Relaxed surfaces of LaIn5 (Cmmm)

Miller indices refer to the conventional cell with roughly a = 4.7 Å, b = 14.2 Å, c = 4.7 Å. A slab's termination, or an adsorbate's site, needn't be the most stable one. Unless it was free, the lattice is the bulk crystal's, which may come from another functional.

A (041) slab (50 In and 10 La atoms), relaxed in r2SCAN+rVV10:
60
Lattice="9.5781 0 0 -2.3945 11.8749 0 0 0 29.4574" pbc="T T F"
In -0.001 6.328 8.317
In 4.896 3.45 8.486
In 4.792 6.41 8.47
In 4.785 9.438 8.484
In -0.074 3.388 8.562
La 4.941 0.132 9.23
La 9.43 0.101 9.236
In 7.639 8.538 9.207
In 1.916 8.559 9.199
In 2.404 2.224 10.132
In 2.367 5.446 10.098
In 7.219 5.465 10.145
In 7.183 2.277 10.382
In 0.008 10.548 10.893
In 4.79 7.514 11.366
In 4.786 10.725 11.432
In 0.012 7.317 11.451
La 4.759 4.117 11.996
La 0.037 4.03 12.058
In 0.185 0.731 12.381
In 4.632 0.805 12.395
In 2.317 9.43 12.609
In 7.266 9.379 12.578
In 2.393 6.117 13.332
In 7.192 6.091 13.339
In 7.142 2.689 13.882
In 2.433 2.736 14.059
In 0.03 11.361 14.179
In 4.752 11.448 14.302
La 0 8.107 14.729
La 4.789 8.107 14.729
In 4.826 4.765 15.156
In -0.03 4.853 15.278
In -0.039 1.603 15.398
In 4.83 1.65 15.575
In 2.386 10.123 16.119
In 7.185 10.097 16.125
In 7.261 6.784 16.849
In 2.312 6.834 16.88
In 7.341 3.534 17.063
In 2.209 3.608 17.077
La 2.357 0.309 17.4
La 7.214 0.222 17.462
In 4.792 5.488 18.025
In -0.012 8.896 18.007
In 4.788 8.7 18.091
In -0.008 5.665 18.564
In 4.789 2.062 19.076
In -0.01 2.115 19.325
In 2.359 10.748 19.313
In 7.211 10.768 19.36
La 2.542 4.238 20.221
La 7.031 4.207 20.227
In 1.939 7.675 20.251
In 7.662 7.654 20.258
In 2.468 0.951 20.895
In 7.076 0.889 20.971
In 4.793 6.775 20.974
In 4.786 9.803 20.987
In 0.001 9.886 21.14

A (151) slab (25 In and 5 La atoms), relaxed in r2SCAN+rVV10 with the first 10 atoms held:
30
Lattice="6.8558 0 0 1.5076 10.8694 0 0 0 25.7615" pbc="T T F"
In 4.935 8.155 11.513
In 1.508 8.234 11.615
In 3.18 10.739 12.038
In 6.608 10.818 12.139
La 3.345 2.701 12.881
In 6.773 2.701 12.881
In 1.59 5.454 13.622
In 5.018 5.533 13.724
In 6.691 8.037 14.147
In 3.263 8.116 14.248
In 1.71 5.111 8.129
In 4.752 5.129 8.107
In 6.598 7.946 8.606
La 3.174 8.026 8.761
In 8.105 10.771 9.22
In 3.375 0.039 9.43
In 5.042 2.541 9.824
In 1.566 2.527 9.894
La 6.674 5.303 10.799
In 3.244 5.417 10.929
In 4.954 10.855 14.833
La 0.017 0.099 14.962
In 1.648 2.861 15.938
In 5.125 2.875 15.867
In 3.316 5.363 16.332
In 6.949 5.501 16.541
La 5.024 8.245 17.001
In 1.601 8.326 17.156
In 4.98 0.291 17.633
In 1.939 0.273 17.654

A (171) slab (35 In and 7 La atoms), relaxed in r2SCAN+rVV10 with the first 14 atoms held:
42
Lattice="6.8558 0 0 -2.0028 13.7334 0 0 0 26.9227" pbc="T T F"
In 3.345 5.079 11.56
In -0.083 5.141 11.672
In -0.248 13.347 12.314
In 3.18 13.409 12.426
In 1.59 7.748 12.828
La 5.018 7.748 12.828
In 0 2.086 13.229
In 3.428 2.148 13.341
In 3.263 10.354 13.983
In -0.165 10.416 14.095
La 1.673 4.755 14.497
In 5.101 4.755 14.497
In 1.508 12.826 14.898
In 4.935 12.889 15.01
La 3.346 2.985 8.128
In -0.089 3.355 8.336
In -0.449 10.903 8.505
In 3.398 10.962 8.491
In 1.668 5.801 8.819
In 1.457 13.39 8.909
In 5.006 5.838 9.065
La 0.039 0.002 9.48
In -0.053 8.121 9.783
In 3.267 8.229 9.837
In 4.973 2.348 10.772
In 1.68 2.648 10.884
La 1.489 10.717 11.212
In 4.925 10.798 11.315
In -0.076 7.384 15.659
In 3.31 7.446 15.673
In 1.785 1.795 16.013
La 5.209 1.877 16.148
In 5.013 9.793 16.714
In 1.677 9.781 17.159
In 3.501 4.543 17.429
In -0.053 4.502 17.489
La -0.16 12.601 17.74
In 3.257 12.586 17.841
In 1.682 6.869 18.32
In 5.154 7.144 18.586
In 0.263 1.688 18.808
In 3.306 1.716 18.8
